Relaxed surfaces of TcNi7 (Fm-3m)

Miller indices refer to the conventional cell with roughly a = 7.0 Å. A slab's termination, or an adsorbate's site, needn't be the most stable one. Unless it was free, the lattice is the bulk crystal's, which may come from another functional.

A (111) slab (21 Ni and 3 Tc atoms, net moment 21.3 μB), relaxed in r2SCAN with the first 8 atoms held:
24
Lattice="5.0138 0 0 -2.5069 4.3421 0 0 0 24.6744" pbc="T T F"
Ni 0 1.447 11.314
Ni 2.507 1.447 11.314
Ni -1.253 3.618 11.314
Ni 1.253 3.618 11.314
Ni 1.253 0.724 13.361
Ni 3.76 0.724 13.361
Tc 0 2.895 13.361
Ni 2.507 2.895 13.361
Ni 1.278 0.738 7.246
Ni 3.736 0.738 7.246
Ni 2.507 2.867 7.246
Ni 0 2.895 7.292
Tc 0 0 9.224
Ni 2.507 0.005 9.284
Ni 1.258 2.168 9.284
Ni 3.756 2.168 9.284
Ni 0 0 15.419
Ni 2.507 0.018 15.408
Ni 1.269 2.162 15.408
Ni 3.744 2.162 15.408
Ni 0 1.431 17.37
Ni -1.268 3.627 17.37
Ni 1.268 3.627 17.37
Tc 2.507 1.447 17.599

A (100) slab (21 Ni and 3 Tc atoms, net moment 20.6 μB), relaxed in r2SCAN with the first 8 atoms held:
24
Lattice="5.0138 0 0 0 5.0138 0 0 0 23.3032" pbc="T T F"
Ni 0 0 10.765
Ni 2.507 0 10.765
Ni 0 2.507 10.765
Tc 2.507 2.507 10.765
Ni 1.253 1.253 12.538
Ni 3.76 1.253 12.538
Ni 1.253 3.76 12.538
Ni 3.76 3.76 12.538
Tc 0 0 7.053
Ni 2.507 0 7.341
Ni 0 2.507 7.341
Ni 2.507 2.507 7.322
Ni 1.234 1.234 8.987
Ni 3.779 1.234 8.987
Ni 1.234 3.779 8.987
Ni 3.779 3.779 8.987
Ni 2.507 0 14.294
Ni 0 2.507 14.294
Ni 2.507 2.507 14.311
Tc 0 0 14.373
Ni 1.277 1.277 15.988
Ni 3.737 1.277 15.988
Ni 1.277 3.737 15.988
Ni 3.737 3.737 15.988

A (331) slab (49 Ni and 7 Tc atoms, net moment 49.5 μB), relaxed in r2SCAN with the first 24 atoms held:
56
Lattice="5.0138 0 0 2.5069 10.9273 0 0 0 25.0135" pbc="T T F"
Ni 2.507 0.575 10.473
Ni 5.014 0.575 10.473
Ni 3.76 6.039 10.473
Ni 6.267 6.039 10.473
Ni 1.253 2.588 11.287
Ni 3.76 2.588 11.287
Ni 2.507 8.052 11.287
Tc 5.014 8.052 11.287
Ni 2.507 4.601 12.1
Ni 5.014 4.601 12.1
Ni 3.76 10.065 12.1
Ni 6.267 10.065 12.1
Ni 2.507 1.15 12.913
Tc 5.014 1.15 12.913
Ni 3.76 6.614 12.913
Ni 6.267 6.614 12.913
Ni 1.253 3.163 13.727
Ni 3.76 3.163 13.727
Ni 2.507 8.627 13.727
Ni 5.014 8.627 13.727
Tc 2.507 5.176 14.54
Ni 5.014 5.176 14.54
Ni 3.76 10.64 14.54
Ni 6.267 10.64 14.54
Ni 2.507 3.48 7.332
Ni 5.014 3.484 7.434
Ni 3.767 8.87 7.369
Ni 6.26 8.87 7.369
Tc 5.014 0.015 7.867
Ni 3.782 5.507 8.036
Ni 6.246 5.507 8.036
Ni 5.014 10.916 8.129
Ni 1.257 1.961 8.846
Ni 3.757 1.961 8.846
Ni 2.507 7.448 8.833
Ni 5.014 7.437 8.847
Tc 2.507 4.028 9.608
Ni 5.014 4.035 9.692
Ni 3.738 9.497 9.658
Ni 6.29 9.497 9.658
Ni 2.507 1.728 15.335
Ni 3.762 7.218 15.331
Ni 6.266 7.218 15.331
Ni 5.014 1.765 15.368
Ni 1.233 3.77 16.185
Ni 3.781 3.77 16.185
Ni 2.507 9.244 16.184
Tc 5.014 9.253 16.287
Ni 1.24 0.35 16.935
Ni 3.774 0.35 16.935
Ni 2.507 5.74 16.947
Ni 5.014 5.762 16.943
Ni 2.507 2.292 17.594
Ni 3.749 7.682 17.657
Ni 6.278 7.682 17.657
Tc 5.014 2.375 17.873

A (110) slab (35 Ni and 5 Tc atoms, net moment 34.3 μB), relaxed in r2SCAN with the first 16 atoms held:
40
Lattice="5.0138 0 0 0 7.0906 0 0 0 25.7211" pbc="T T F"
Ni 0 0 10.98
Ni 2.507 0 10.98
Ni 0 3.545 10.98
Tc 2.507 3.545 10.98
Ni 1.253 1.773 12.234
Ni 3.76 1.773 12.234
Ni 1.253 5.318 12.234
Ni 3.76 5.318 12.234
Tc 0 0 13.487
Ni 2.507 0 13.487
Ni 0 3.545 13.487
Ni 2.507 3.545 13.487
Ni 1.253 1.773 14.741
Ni 3.76 1.773 14.741
Ni 1.253 5.318 14.741
Ni 3.76 5.318 14.741
Ni 1.259 1.856 7.355
Ni 3.755 1.856 7.355
Ni 1.259 5.234 7.355
Ni 3.755 5.234 7.355
Tc 0 0 8.308
Ni 2.507 0 8.44
Ni 0 3.545 8.468
Ni 2.507 3.545 8.519
Ni 1.247 1.744 9.739
Ni 3.766 1.744 9.739
Ni 1.247 5.347 9.739
Ni 3.766 5.347 9.739
Ni 0 0 16.033
Ni 2.507 0 15.959
Ni 0 3.545 15.954
Tc 2.507 3.545 16.032
Ni 1.238 1.746 17.275
Ni 3.776 1.746 17.275
Ni 1.238 5.345 17.275
Ni 3.776 5.345 17.275
Ni 2.507 0 18.316
Ni 0 3.545 18.312
Ni 2.507 3.545 18.392
Tc 0 0 18.62
